Relaxed structures: Os(0001) on ZrO2(101) (tetragonal zirconia structure)

The metal film is strained to fit the substrate, and the learned potential PET-MAD placed it. DFT then relaxed the substrate's upper half and the film's two nearest planes, with the rest of the film rigid.

The substrate's slab alone (24 O and 12 Zr atoms), relaxed in r2SCAN+rVV10:
36
Lattice="0 -7.187 0 6.3211 -3.5935 0 0 0 27.2612" pbc="T T F"
O 5.3 -8.796 5.5
O 5.3 -5.202 5.5
O 1.806 -7.143 5.751
O 1.806 -3.549 5.751
Zr 0.832 -5.314 6.36
Zr 0.832 -1.721 6.36
Zr 4.074 -7.261 6.455
Zr 4.074 -3.667 6.455
O 3.239 -8.99 7.049
O 3.239 -5.397 7.049
O 5.955 -7.078 7.276
O 5.955 -3.484 7.276
O 1.065 -5.293 8.438
O 1.065 -1.7 8.438
O 3.822 -7.187 8.737
O 3.822 -3.594 8.737
Zr 6.129 -7.187 9.327
Zr 2.968 -5.39 9.327
Zr 6.129 -3.594 9.327
Zr 2.968 -1.797 9.327
O 5.237 -8.98 9.935
O 5.237 -5.387 9.935
O 1.702 -7.09 10.213
O 1.702 -3.496 10.213
O 3.123 -8.877 11.379
O 3.123 -5.284 11.379
O 5.86 -7.188 11.605
O 5.86 -3.595 11.605
Zr 5.006 -9.043 12.194
Zr 5.006 -5.45 12.194
Zr 1.926 -7.122 12.296
Zr 1.926 -3.528 12.296
O 0.958 -5.35 12.909
O 0.958 -1.756 12.909
O 3.789 -7.02 13.143
O 3.789 -3.426 13.143

The strained film alone (28 Os atoms), relaxed in r2SCAN+rVV10:
28
Lattice="0 -7.187 0 6.3211 -3.5935 0 0 0 27.2612" pbc="T T F"
Os 4.122 -7.82 15.361
Os 1.413 -7.306 15.361
Os 5.928 -5.766 15.361
Os 3.219 -5.253 15.361
Os 0.51 -4.74 15.361
Os 5.025 -3.199 15.361
Os 2.316 -2.686 15.361
Os 5.328 -8.844 17.446
Os 2.619 -8.33 17.446
Os 4.425 -6.277 17.446
Os 1.716 -5.763 17.446
Os 6.231 -4.223 17.446
Os 3.522 -3.71 17.446
Os 0.813 -3.197 17.446
Os 4.125 -7.823 19.589
Os 1.416 -7.31 19.589
Os 5.931 -5.77 19.589
Os 3.222 -5.256 19.589
Os 0.513 -4.743 19.589
Os 5.028 -3.203 19.589
Os 2.319 -2.689 19.589
Os 5.329 -8.85 21.744
Os 2.62 -8.336 21.744
Os 4.426 -6.283 21.744
Os 1.717 -5.77 21.744
Os 6.232 -4.229 21.744
Os 3.523 -3.716 21.744
Os 0.814 -3.203 21.744
